Relaxed surfaces of NdPtSi (I41md)

Miller indices refer to the conventional cell with roughly a = 4.2 Å, c = 14.4 Å. A slab's termination, or an adsorbate's site, needn't be the most stable one. Unless it was free, the lattice is the bulk crystal's, which may come from another functional.

A (112) slab (6 Nd, 6 Pt and 6 Si atoms), relaxed in RPBE with the first 10 atoms held:
18
Lattice="6.0227 0 0 0 7.8706 0 0 0 22.0207" pbc="T T F"
Pt 4.549 1.565 6.731
Pt 5.99 5.5 6.731
Nd 1.448 2.791 7.137
Nd 3.069 6.727 7.137
Si 4.383 3.845 7.363
Si 0.134 7.78 7.363
Pt 1.506 0.452 9.292
Pt 3.011 4.387 9.292
Nd 4.517 1.632 9.781
Nd 0 5.567 9.781
Si 1.511 2.713 10.306
Si 3.006 6.648 10.306
Pt 6.008 3.199 12.176
Pt 4.532 7.134 12.176
Nd 1.542 0.485 12.494
Nd 2.975 4.42 12.494
Si 4.422 1.548 12.895
Si 0.095 5.483 12.895

A (112) slab (6 Nd, 6 Pt and 6 Si atoms), relaxed in RPBE with the first 10 atoms held:
18
Lattice="6.0227 0 0 0 7.8706 0 0 0 22.0207" pbc="T T F"
Si 4.43 1.544 6.645
Si 0.087 5.479 6.645
Nd 1.546 0.485 7.06
Nd 2.971 4.42 7.06
Pt 6.021 3.192 7.376
Pt 4.519 7.127 7.376
Si 1.506 2.713 9.292
Si 3.011 6.648 9.292
Nd 4.517 1.632 9.74
Nd 0 5.567 9.74
Pt 1.501 0.47 10.264
Pt 3.016 4.405 10.264
Si 4.388 3.847 12.176
Si 0.129 7.782 12.176
Nd 1.448 2.799 12.392
Nd 3.069 6.734 12.392
Pt 4.546 1.567 12.798
Pt 5.994 5.502 12.798

A (112) slab with N added as an adsorbate (1 N, 6 Nd, 6 Pt and 6 Si atoms), relaxed in RPBE with the first 10 atoms held:
19
Lattice="6.0227 0 0 0 7.8706 0 0 0 22.0207" pbc="T T F"
Pt 4.549 1.565 6.731
Pt 5.99 5.5 6.731
Nd 1.448 2.791 7.137
Nd 3.069 6.727 7.137
Si 4.383 3.845 7.363
Si 0.134 7.78 7.363
Pt 1.506 0.452 9.292
Pt 3.011 4.387 9.292
Nd 4.517 1.632 9.781
Nd 0 5.567 9.781
Si 1.443 2.747 10.219
Si 3.002 6.651 10.317
Pt 5.953 3.243 12.111
Pt 4.531 7.14 12.155
Nd 1.557 0.556 12.556
Nd 2.944 4.292 12.654
Si 4.528 1.511 12.983
Si 0.029 5.48 12.955
N 3.015 2.102 13.485

A (112) slab with N added as an adsorbate (1 N, 6 Nd, 6 Pt and 6 Si atoms), relaxed in RPBE with the first 10 atoms held:
19
Lattice="6.0227 0 0 0 7.8706 0 0 0 22.0207" pbc="T T F"
Si 4.43 1.544 6.645
Si 0.087 5.479 6.645
Nd 1.546 0.485 7.06
Nd 2.971 4.42 7.06
Pt 6.021 3.192 7.376
Pt 4.519 7.127 7.376
Si 1.506 2.713 9.292
Si 3.011 6.648 9.292
Nd 4.517 1.632 9.74
Nd 0 5.567 9.74
Pt 1.461 0.453 10.144
Pt 3.003 4.395 10.241
Si 4.36 3.83 12.148
Si 0.25 7.818 12.267
Nd 1.486 2.707 12.561
Nd 3.069 6.751 12.554
Pt 4.538 1.534 12.663
Pt 5.96 5.469 12.676
N 1.593 0.513 13.238
